Relaxed structures from a DFT study of an O vacancy near the interface of monoclinic HfO2(001) on amorphous SiO2

They can include metastable forms and reference structures, such as a clean host or a free molecule. Learned potentials proposed many of the starting structures, and made any amorphous part.

A reaction's end (H2Hf50O178Si39), relaxed in r2SCAN:
269
Lattice="11.4649 0 0 0.1224 11.5557 0 0 0 26.6217" pbc="T T T"
O 0.536 4.082 0.04
O 10.493 1.838 0.091
O 2.876 8.647 0.073
O 7.94 8.857 0.119
O 3.448 11.32 0.083
O 1.174 6.728 0.201
O 6.126 4.171 0.285
O 2.771 2.295 0.502
O 9.651 5.289 0.545
O 0.584 9.306 0.497
O 7.45 0.26 0.612
O 5.462 7.021 0.742
Hf 5.674 11.414 0.683
Hf 3.551 6.787 0.936
Hf 9.993 9.021 0.976
Hf 0.776 2.235 1.214
Hf 7.739 4.501 1.22
Hf 9.12 0.794 1.394
Hf 4.712 3.2 1.379
Hf 2.399 10.099 1.539
Hf 0.132 5.584 1.581
O 3.596 4.907 1.738
Hf 6.82 7.998 1.677
O 1.182 0.314 1.767
O 8.297 2.696 1.787
O 5.846 9.738 1.881
O 10.631 7.36 2
O 5.464 1.45 2.351
O 10.125 10.694 2.396
O 0.909 3.773 2.535
O 7.742 6.17 2.45
O 3.282 8.358 2.553
O 10.808 1.749 2.736
O 8.611 8.672 2.727
O 6.286 4.029 2.804
O 1.666 6.278 2.824
O 3.846 10.972 2.771
O 3.54 2.862 3.228
O 10.333 5.124 3.237
O 8.137 0.564 3.277
O 1.24 9.741 3.268
O 5.88 7.589 3.487
Hf 0.208 0.006 3.654
Hf 7.136 2.302 3.67
Hf 2.612 4.627 3.695
Hf 9.494 6.974 3.711
Hf 4.825 9.357 3.741
Hf 3.965 1.059 4.021
Hf 10.857 3.356 4.149
Hf 1.761 7.937 4.126
Hf 8.665 10.309 4.096
Hf 6.314 5.696 4.161
O 1.928 0.796 4.401
O 6.648 10.035 4.448
O 8.848 3.048 4.485
O 4.316 5.405 4.46
O 11.219 7.565 4.569
O 5.859 1.324 5.017
O 1.305 3.641 5.092
O 8.215 5.935 5.104
O 3.636 8.259 5.15
O 10.547 10.555 5.053
O 11.144 1.472 5.348
O 4.363 10.73 5.345
O 6.592 3.791 5.364
O 2.057 6.084 5.41
O 8.946 8.394 5.384
O 3.587 2.038 5.904
O 1.353 8.966 5.929
O 8.276 11.299 5.925
O 10.49 4.384 5.953
O 5.951 6.604 6.042
Hf 1.585 1.733 6.292
Hf 8.473 4.056 6.33
Hf 6.274 10.96 6.286
Hf 3.921 6.369 6.366
Hf 10.843 8.618 6.359
Hf 9.901 0.409 6.718
Hf 5.312 2.76 6.695
Hf 3.089 9.663 6.744
Hf 0.766 5.064 6.779
Hf 7.693 7.356 6.787
O 2.101 11.438 7.035
O 8.955 2.225 7.103
O 4.352 4.539 7.114
O 6.713 9.136 7.106
O 11.311 6.859 7.239
O 6.198 1.052 7.632
O 1.644 3.352 7.699
O 8.565 5.658 7.748
O 10.879 10.27 7.673
O 3.99 7.962 7.758
O 4.773 10.52 7.927
O 0.084 1.281 7.983
O 7.012 3.631 7.966
O 2.436 5.922 8.033
O 9.343 8.193 8.066
O 8.812 0.071 8.529
O 4.289 2.451 8.531
O 2.002 9.31 8.531
O 11.145 4.707 8.604
O 6.652 7.043 8.669
Hf 7.907 1.878 8.886
Hf 5.646 8.807 8.942
Hf 1.057 11.107 8.912
Hf 3.32 4.224 8.96
Hf 10.221 6.508 9.085
Hf 4.713 0.607 9.245
Hf 0.137 2.904 9.371
Hf 7.115 5.212 9.401
Hf 9.376 9.837 9.4
Hf 2.479 7.547 9.454
O 2.691 0.304 9.607
O 9.619 2.471 9.821
O 5.097 4.923 9.827
O 7.372 9.505 9.766
O 0.518 7.068 9.948
O 6.589 0.841 10.218
O 2.015 3.19 10.279
O 11.251 10.123 10.264
O 8.951 5.389 10.364
O 4.412 7.749 10.378
O 7.32 3.317 10.505
O 5.089 10.237 10.526
O 2.824 5.611 10.632
O 0.441 0.996 10.653
O 9.685 7.907 10.793
O 4.321 1.605 11.034
O 2.087 8.785 11.131
O 11.236 3.9 11.23
O 8.959 10.926 11.17
Hf 2.359 1.25 11.452
O 6.723 6.184 11.528
Hf 9.182 3.6 11.59
Hf 4.724 5.935 11.598
Hf 7.014 10.461 11.596
Hf 6.131 2.221 11.773
Hf 0.125 8.188 11.767
Hf 3.793 9.485 11.924
Hf 1.521 4.591 12.012
Hf 10.743 11.488 11.951
O 2.837 11.136 12.308
O 5.019 3.894 12.427
Hf 8.411 7.056 12.421
O 7.579 8.846 12.512
O 1.483 6.823 12.646
O 9.63 1.753 12.655
O 7.124 0.663 12.805
O 2.526 2.894 12.809
O 11.069 9.743 12.821
O 7.609 3.002 13.023
O 4.014 7.681 12.983
O 9.308 4.945 13.066
O 5.33 10.546 13.11
O 10.499 7.027 13.233
O 3.325 5.321 13.264
O 0.407 0.491 13.511
O 4.805 1.698 13.549
Si 3.975 3.206 13.506
Si 8.273 1.586 13.603
Si 2.773 6.811 13.619
O 0.448 4.712 13.652
Si 10.559 5.51 13.949
H 8.696 10.465 14.042
O 9.2 11.297 13.954
Si 4.973 0.164 14.213
O 1.724 9.601 14.317
O 8.108 6.906 14.411
Si 0.699 10.914 14.632
H 9.911 11.216 14.642
O 3.831 3.509 15.048
O 3.763 11.439 15.037
O 8.156 1.761 15.241
O 2.482 7.228 15.157
O 6.122 0.243 15.343
O 10.355 5.244 15.545
O 9.303 8.958 15.523
Si 1.897 8.657 15.649
Si 8.382 7.618 15.813
O 1.297 0.034 15.977
Si 10.679 9.658 16.049
Si 6.87 1.405 16.19
O 0.41 8.558 16.287
O 5.941 2.72 16.418
Si 2.919 11.111 16.361
Si 4.562 3.571 16.47
O 6.961 7.981 16.461
O 2.884 9.496 16.63
O 4.789 5.139 16.75
O 9.123 6.816 17.039
Si 10.298 5.705 17.095
O 10.318 10.377 17.445
O 3.494 2.983 17.52
O 0.262 6.329 17.513
O 3.397 0.327 17.634
O 7.212 0.794 17.648
O 4.692 7.667 17.612
Si 6.16 8.347 17.796
Si 4.291 6.128 17.93
O 6.264 9.946 17.88
O 2.722 5.991 18.206
O 10.033 4.596 18.29
Si 3.072 1.716 18.411
O 1.499 1.75 18.742
Si 7.04 11.117 18.681
Si 1.254 6.287 18.779
Si 10.092 10.594 19.024
O 5.113 5.644 19.232
O 6.716 7.746 19.212
O 8.489 10.685 19.287
O 10.753 0.376 19.451
O 1.282 7.681 19.579
O 3.99 1.773 19.725
Si 10.748 4.347 19.762
O 0.71 5.122 19.762
Si 0.396 1.455 19.894
O 10.752 9.376 19.871
O 6 11.449 19.866
O 11.023 2.805 20.112
Si 6.22 6.463 20.067
O 7.472 5.51 20.363
O 1.834 10.082 20.432
Si 0.719 8.89 20.464
Si 4.84 0.805 20.693
O 9.856 4.88 21.007
O 1.206 0.951 21.224
O 5.491 6.84 21.478
O 3.829 11.511 21.525
O 5.839 1.719 21.56
Si 8.378 5.03 21.61
Si 2.228 11.186 21.573
O 5.245 4.211 21.968
O 0.531 8.457 22.021
O 7.77 3.605 22.165
Si 6.264 3.021 22.389
Si 5.044 5.712 22.553
O 8.326 6.186 22.767
O 1.755 10.547 23.009
O 3.545 5.837 23.081
Si 0.749 9.297 23.389
O 6.072 2.52 23.927
O 5.994 5.825 23.86
O 10.789 9.807 23.939
Si 7.383 6.595 24.039
O 10.13 0.694 24.317
O 1.683 4.728 24.34
O 7.104 8.159 24.284
O 11.253 2.977 24.401
Si 3.204 5.193 24.54
O 8.287 10.4 24.489
O 3.536 1.428 24.577
O 1.323 8.362 24.577
O 10.669 5.479 24.757
Si 9.815 10.756 24.793
Si 4.801 2.445 24.9
O 4.104 3.892 24.918
Si 0.322 4.36 25.055
Si 11.095 1.604 25.193
Si 7.273 9.421 25.302
O 8.108 6.013 25.377
O 1.127 1.051 25.653
O 3.453 6.238 25.689
O 5.941 10.211 25.711
Si 9.671 6.203 25.796
Si 2.759 1.088 25.965
O 10.125 7.715 26.004
Si 1.377 8.208 26.181
O 5.205 1.838 26.369
O 9.978 10.763 26.412

A reaction's end (H2Hf50O178Si39), relaxed in r2SCAN:
269
Lattice="11.4649 0 0 0.1224 11.5557 0 0 0 26.6217" pbc="T T T"
O 10.494 1.833 0.112
O 0.514 4.084 0.062
O 2.873 8.645 0.078
O 7.93 8.816 0.098
O 3.446 11.329 0.082
O 1.16 6.74 0.203
O 6.174 4.17 0.311
O 2.782 2.304 0.502
O 9.63 5.325 0.501
O 0.585 9.319 0.493
O 7.457 0.253 0.62
Hf 5.686 11.403 0.671
O 5.442 7.027 0.755
Hf 3.533 6.788 0.964
Hf 9.992 9.023 0.969
Hf 0.783 2.244 1.223
Hf 7.776 4.497 1.255
Hf 9.125 0.791 1.404
Hf 4.736 3.197 1.381
Hf 2.405 10.104 1.539
Hf 0.126 5.595 1.58
Hf 6.816 7.992 1.675
O 1.194 0.323 1.77
O 8.316 2.691 1.818
O 3.623 4.903 1.759
O 5.86 9.741 1.894
O 10.627 7.365 2.001
O 5.476 1.455 2.365
O 10.131 10.697 2.397
O 0.912 3.786 2.545
O 7.746 6.177 2.467
O 3.289 8.369 2.564
O 10.818 1.757 2.739
O 8.61 8.68 2.724
O 6.3 4.027 2.833
O 1.684 6.284 2.812
O 3.853 10.973 2.785
O 3.539 2.856 3.222
O 10.315 5.125 3.222
O 8.139 0.564 3.287
O 1.24 9.742 3.258
O 5.88 7.586 3.495
Hf 0.216 0.013 3.649
Hf 7.145 2.302 3.696
Hf 2.627 4.627 3.694
Hf 9.493 6.986 3.714
Hf 4.841 9.364 3.753
Hf 3.98 1.065 4.03
Hf 1.776 7.949 4.126
Hf 8.667 10.311 4.099
Hf 10.86 3.366 4.153
Hf 6.321 5.7 4.178
O 1.942 0.788 4.417
O 8.857 3.051 4.512
O 4.325 5.394 4.488
O 6.657 10.027 4.477
O 11.231 7.568 4.566
O 5.869 1.325 5.044
O 10.547 10.567 5.041
O 1.312 3.652 5.097
O 8.223 5.942 5.119
O 3.651 8.261 5.16
O 11.151 1.483 5.323
O 6.602 3.792 5.4
O 2.068 6.099 5.415
O 8.955 8.401 5.383
O 4.385 10.737 5.366
O 3.6 2.076 5.9
O 1.369 9.011 5.907
O 8.28 11.316 5.929
O 10.504 4.402 5.962
O 5.961 6.617 6.057
Hf 1.594 1.76 6.278
Hf 10.858 8.643 6.343
Hf 6.29 10.964 6.319
Hf 8.482 4.074 6.354
Hf 3.933 6.375 6.382
Hf 9.906 0.438 6.703
Hf 5.322 2.751 6.727
Hf 3.115 9.668 6.75
Hf 0.777 5.094 6.784
Hf 7.702 7.367 6.804
O 8.972 2.253 7.138
O 6.736 9.148 7.148
O 2.182 11.483 7.07
O 4.388 4.548 7.155
O 11.329 6.889 7.241
O 10.892 10.306 7.634
O 6.218 1.059 7.675
O 1.659 3.385 7.707
O 8.583 5.675 7.772
O 4.016 7.982 7.768
O 0.107 1.32 7.904
O 7.026 3.642 8.007
O 2.465 5.947 8.04
O 4.794 10.525 7.974
O 9.359 8.22 8.052
O 8.823 0.091 8.525
O 1.999 9.306 8.494
O 4.268 2.419 8.56
O 11.165 4.751 8.623
O 6.668 7.044 8.693
Hf 7.915 1.888 8.915
Hf 1.087 11.126 8.86
Hf 3.349 4.235 8.971
Hf 5.654 8.809 8.997
Hf 10.247 6.554 9.088
Hf 4.721 0.591 9.324
Hf 0.153 2.925 9.339
Hf 7.123 5.221 9.439
Hf 9.38 9.854 9.379
Hf 2.518 7.585 9.462
O 2.728 0.179 9.758
O 7.388 9.508 9.812
O 9.645 2.476 9.859
O 5.121 4.883 9.885
O 0.551 7.146 9.934
O 11.259 10.14 10.186
O 6.606 0.83 10.277
O 2.041 3.171 10.285
O 0.444 1.021 10.425
O 8.982 5.39 10.389
O 4.436 7.684 10.371
O 7.346 3.3 10.547
O 2.835 5.601 10.623
O 5.091 10.207 10.603
O 9.707 7.942 10.756
O 4.346 1.601 11.117
O 2.145 8.951 11.095
O 8.998 10.991 11.153
O 11.294 3.879 11.256
Hf 2.294 1.349 11.432
O 6.737 6.199 11.543
Hf 9.25 3.664 11.597
Hf 4.727 5.958 11.625
Hf 7.089 10.483 11.639
Hf 0.135 8.31 11.711
Hf 10.668 0.064 11.822
Hf 6.172 2.213 11.831
Hf 1.591 4.631 12.044
Hf 3.756 9.6 12.065
O 5.052 3.838 12.537
O 1.497 6.947 12.546
Hf 8.416 7.07 12.462
O 7.732 8.896 12.569
O 11.218 9.959 12.7
O 2.962 11.35 12.674
O 9.694 1.716 12.808
O 2.594 2.954 12.83
O 7.279 0.719 12.906
O 0.8 0.908 12.891
O 7.665 3.123 13.047
O 4.035 7.783 12.989
O 9.418 5.008 13.077
O 5.513 10.574 13.074
O 3.328 5.464 13.246
O 10.49 7.168 13.22
Si 4.035 3.071 13.582
Si 2.744 6.944 13.589
O 4.791 1.568 13.698
Si 8.316 1.767 13.68
O 0.525 4.866 13.656
Si 10.638 5.663 13.948
Si 1.581 11.355 13.948
O 2.059 9.655 13.973
H 8.94 10.028 14.229
Si 5.157 0.027 14.319
O 7.997 6.844 14.413
H 0.352 11.12 14.731
O 9.499 10.562 14.812
O 3.898 3.572 15.066
O 2.307 7.394 15.088
O 2.24 0.581 15.198
O 8.287 1.861 15.305
O 4.352 10.674 15.283
O 6.314 0.359 15.369
Si 1.639 8.87 15.355
O 10.484 5.473 15.543
O 11.519 8.769 15.563
Si 8.062 7.244 15.964
Si 10.168 9.592 15.957
Si 6.974 1.523 16.25
O 9.052 8.485 16.242
Si 3.115 11.121 16.214
O 6.032 2.847 16.44
Si 4.61 3.656 16.5
O 6.597 7.661 16.468
O 2.28 9.76 16.559
O 4.706 5.242 16.791
O 8.593 6.129 17.046
Si 10.127 5.624 17.113
O 10.438 10.448 17.299
O 3.453 0.328 17.547
O 3.572 2.993 17.536
O 7.223 0.858 17.703
O 11.268 6.631 17.721
O 4.402 7.816 17.658
Si 5.954 8.337 17.772
O 6.332 9.909 17.753
O 2.426 6.05 17.932
Si 4.026 6.239 17.886
O 10.163 4.344 18.142
Si 3.124 1.693 18.363
Si 7.079 11.074 18.613
O 1.549 1.728 18.699
Si 1.056 6.376 18.73
Si 10.162 10.603 18.886
O 6.489 7.754 19.203
O 8.553 10.64 19.15
O 4.739 5.773 19.27
O 10.799 0.382 19.376
O 1.33 7.676 19.625
O 4.034 1.682 19.68
Si 10.743 4.269 19.681
O 0.643 5.145 19.696
O 10.812 9.39 19.751
O 6.041 11.341 19.829
Si 0.455 1.432 19.862
Si 5.989 6.458 20.034
O 11.103 2.783 20.161
O 7.234 5.452 20.24
Si 0.736 8.914 20.442
O 1.881 10.072 20.423
Si 4.892 0.726 20.65
O 9.698 4.855 20.774
O 1.264 0.929 21.191
Si 8.246 5.028 21.435
O 5.876 1.672 21.499
O 5.398 6.815 21.507
O 3.885 11.463 21.519
Si 2.279 11.167 21.563
O 5.171 4.158 21.976
O 0.489 8.514 22.002
O 7.712 3.612 22.077
Si 6.233 2.985 22.343
Si 5.004 5.665 22.571
O 8.248 6.21 22.576
O 1.789 10.547 23.003
O 3.524 5.803 23.138
Si 0.758 9.318 23.382
O 6.011 5.788 23.833
O 6.068 2.469 23.883
Si 7.391 6.596 23.92
O 10.812 9.838 23.954
O 7.089 8.152 24.226
O 10.103 0.705 24.335
O 11.187 2.994 24.426
O 1.731 4.591 24.387
O 8.29 10.375 24.485
O 3.542 1.433 24.583
Si 3.22 5.144 24.591
O 1.327 8.369 24.567
O 10.76 5.534 24.749
Si 9.809 10.759 24.799
Si 4.829 2.422 24.899
O 4.177 3.886 24.972
Si 0.329 4.35 25.07
Si 11.075 1.612 25.206
O 8.185 6.023 25.213
Si 7.268 9.387 25.277
O 1.123 1.079 25.649
O 3.426 6.205 25.731
Si 9.698 6.233 25.743
O 5.947 10.191 25.71
Si 2.756 1.099 25.966
O 10.143 7.745 25.987
Si 1.373 8.216 26.174
O 5.239 1.825 26.37
O 9.965 10.766 26.419

A reaction's end (H2Hf50O178Si39), relaxed in r2SCAN:
269
Lattice="11.4649 0 0 0.1224 11.5557 0 0 0 26.6217" pbc="T T T"
O 10.484 1.853 0.107
O 0.534 4.091 0.052
O 2.87 8.651 0.077
O 7.936 8.858 0.129
O 3.44 11.327 0.091
O 1.165 6.741 0.2
O 6.132 4.171 0.299
O 2.77 2.301 0.513
O 0.581 9.317 0.497
O 7.446 0.271 0.623
O 9.648 5.301 0.553
Hf 5.672 11.419 0.683
O 5.454 7.027 0.764
Hf 3.541 6.793 0.947
Hf 9.992 9.028 0.981
Hf 0.772 2.244 1.223
Hf 7.742 4.508 1.235
Hf 9.117 0.801 1.404
Hf 4.711 3.202 1.379
Hf 2.396 10.104 1.544
Hf 0.131 5.595 1.585
O 3.598 4.91 1.749
Hf 6.819 8.005 1.687
O 1.18 0.321 1.777
O 8.299 2.705 1.807
O 5.848 9.746 1.894
O 10.633 7.371 2.013
O 5.464 1.46 2.36
O 10.124 10.703 2.408
O 0.908 3.785 2.545
O 7.744 6.178 2.466
O 3.283 8.37 2.563
O 10.808 1.76 2.746
O 8.612 8.682 2.74
O 6.288 4.039 2.821
O 1.673 6.289 2.826
O 3.844 10.979 2.781
O 3.54 2.868 3.236
O 10.331 5.133 3.246
O 8.136 0.573 3.29
O 1.236 9.745 3.273
O 5.885 7.598 3.505
Hf 0.207 0.014 3.659
Hf 7.138 2.312 3.684
Hf 2.616 4.633 3.699
Hf 9.495 6.983 3.721
Hf 4.829 9.367 3.748
Hf 3.968 1.066 4.028
Hf 1.765 7.946 4.132
Hf 8.666 10.318 4.107
Hf 10.857 3.367 4.159
Hf 6.316 5.704 4.175
O 1.93 0.803 4.409
O 8.85 3.052 4.51
O 4.317 5.414 4.473
O 6.652 10.046 4.462
O 11.223 7.566 4.583
O 5.861 1.329 5.034
O 1.306 3.649 5.102
O 8.218 5.942 5.122
O 10.548 10.562 5.063
O 3.641 8.262 5.161
O 11.143 1.479 5.35
O 6.596 3.796 5.385
O 2.058 6.092 5.42
O 8.95 8.401 5.398
O 4.367 10.736 5.355
O 3.59 2.047 5.913
O 1.359 8.981 5.933
O 8.279 11.312 5.942
O 10.494 4.397 5.97
O 5.956 6.604 6.063
Hf 1.586 1.745 6.289
Hf 8.476 4.067 6.35
Hf 6.277 10.97 6.3
Hf 3.924 6.374 6.379
Hf 10.85 8.632 6.363
Hf 9.905 0.423 6.728
Hf 5.315 2.76 6.712
Hf 0.77 5.08 6.789
Hf 7.697 7.361 6.801
Hf 3.102 9.662 6.75
O 2.119 11.447 7.039
O 8.973 2.245 7.143
O 4.351 4.541 7.124
O 6.715 9.14 7.115
O 11.324 6.878 7.265
O 6.211 1.058 7.659
O 1.644 3.366 7.709
O 10.882 10.281 7.676
O 8.573 5.666 7.774
O 4.001 7.967 7.774
O 4.776 10.53 7.94
O 0.095 1.298 7.965
O 7.016 3.638 7.99
O 2.437 5.934 8.046
O 9.349 8.203 8.08
O 4.289 2.45 8.546
O 2.005 9.31 8.532
O 8.832 0.087 8.555
O 11.151 4.729 8.631
O 6.667 7.056 8.695
Hf 7.907 1.883 8.91
Hf 1.085 11.119 8.889
Hf 3.323 4.226 8.969
Hf 5.66 8.823 8.957
Hf 10.24 6.534 9.101
Hf 4.705 0.607 9.277
Hf 0.155 2.913 9.366
Hf 7.111 5.222 9.424
Hf 9.379 9.838 9.407
Hf 2.49 7.558 9.472
O 2.697 0.297 9.638
O 5.101 4.925 9.829
O 7.385 9.548 9.755
O 9.635 2.43 9.891
O 0.52 7.114 9.991
O 6.589 0.846 10.255
O 2.016 3.202 10.294
O 11.268 10.156 10.268
O 8.971 5.398 10.395
O 4.423 7.752 10.4
O 7.331 3.312 10.532
O 5.112 10.236 10.536
O 0.469 1.041 10.566
O 2.835 5.611 10.63
O 9.71 7.953 10.81
O 4.31 1.617 11.061
O 2.105 8.812 11.141
O 8.964 10.921 11.203
O 11.236 3.884 11.253
Hf 2.334 1.22 11.521
O 6.731 6.129 11.525
Hf 9.196 3.653 11.593
Hf 4.728 5.922 11.615
Hf 7.034 10.464 11.633
Hf 10.622 0.08 11.814
Hf 6.118 2.206 11.793
Hf 0.147 8.264 11.793
Hf 3.845 9.448 11.943
Hf 1.535 4.595 12.007
O 2.939 11.115 12.294
O 5.012 3.885 12.429
Hf 8.408 7.05 12.422
O 7.469 8.76 12.415
O 1.483 6.814 12.588
O 9.612 1.698 12.788
O 2.522 2.891 12.836
O 11.038 9.928 12.843
O 7.193 0.681 12.875
O 4.015 7.643 13.007
O 7.586 3.098 13.059
O 9.36 4.971 13.083
O 5.393 10.551 13.104
O 0.55 0.51 13.25
O 10.524 7.091 13.231
O 3.301 5.303 13.256
Si 3.978 3.201 13.522
O 4.802 1.683 13.562
Si 8.22 1.724 13.646
Si 2.742 6.794 13.612
O 0.465 4.739 13.669
Si 10.594 5.581 13.968
O 1.628 9.464 14.133
Si 4.954 0.136 14.223
Si 0.522 10.786 14.301
O 8.106 6.921 14.391
O 3.719 11.302 14.936
O 3.892 3.532 15.055
O 2.371 7.177 15.134
H 0.639 3.36 15.219
O 8.182 1.616 15.26
O 6.039 0.251 15.403
Si 1.714 8.611 15.542
O 9.11 9.062 15.529
O 10.402 5.361 15.557
O 1.291 11.54 15.664
H 0.697 1.949 15.821
Si 8.309 7.663 15.802
Si 10.542 9.754 15.879
O 0.649 2.884 16.058
O 0.196 8.531 16.079
Si 6.859 1.367 16.229
Si 2.741 11.075 16.19
O 6.021 2.751 16.398
O 6.849 7.904 16.43
Si 4.62 3.58 16.484
O 2.662 9.475 16.535
O 4.823 5.151 16.776
O 9.076 6.871 17.021
Si 10.282 5.797 17.116
O 10.368 10.471 17.328
O 3.199 0.323 17.45
O 3.577 2.961 17.527
O 0.209 6.464 17.594
O 4.615 7.681 17.64
O 7.181 0.778 17.694
Si 6.104 8.328 17.782
Si 4.25 6.126 17.938
O 6.266 9.924 17.861
O 2.679 5.938 18.16
Si 3.044 1.674 18.325
O 10.006 4.662 18.282
Si 7.068 11.056 18.694
O 1.505 1.794 18.752
Si 1.251 6.291 18.805
Si 10.149 10.584 18.917
O 6.678 7.733 19.195
O 8.544 10.62 19.216
O 5.045 5.659 19.266
O 10.78 0.355 19.431
O 4.024 1.579 19.589
Si 10.724 4.351 19.736
O 1.39 7.649 19.659
O 10.832 9.342 19.721
O 0.692 5.113 19.761
Si 0.391 1.467 19.875
O 6.075 11.343 19.938
O 10.981 2.8 20.076
Si 6.184 6.465 20.069
O 7.435 5.506 20.355
Si 0.755 8.896 20.437
O 1.859 10.097 20.432
Si 4.862 0.734 20.662
O 9.83 4.872 20.992
O 1.205 0.969 21.213
O 5.811 1.744 21.483
O 5.488 6.852 21.495
O 3.839 11.512 21.549
Si 8.354 5.024 21.592
Si 2.23 11.207 21.57
O 5.219 4.22 21.972
O 0.487 8.515 22.002
O 7.742 3.602 22.151
Si 6.234 3.015 22.355
Si 5.036 5.721 22.562
O 8.312 6.178 22.758
O 1.746 10.573 23.009
O 3.54 5.851 23.1
Si 0.737 9.325 23.381
O 6.038 2.483 23.885
O 5.988 5.826 23.871
Si 7.38 6.591 24.033
O 10.785 9.827 23.96
O 10.11 0.711 24.336
O 7.106 8.157 24.289
O 11.243 2.988 24.415
O 1.688 4.719 24.354
O 8.278 10.405 24.503
O 3.514 1.43 24.583
Si 3.208 5.191 24.55
O 1.315 8.381 24.569
O 10.678 5.495 24.768
Si 9.805 10.77 24.806
Si 4.791 2.436 24.888
O 4.113 3.892 24.924
Si 0.322 4.369 25.064
Si 11.083 1.618 25.206
Si 7.269 9.417 25.308
O 8.112 6.014 25.373
O 1.114 1.065 25.674
O 3.451 6.23 25.708
O 5.936 10.206 25.724
Si 9.67 6.212 25.8
Si 2.748 1.095 25.975
O 10.12 7.725 26.014
Si 1.371 8.22 26.173
O 5.204 1.837 26.362
O 9.968 10.777 26.428
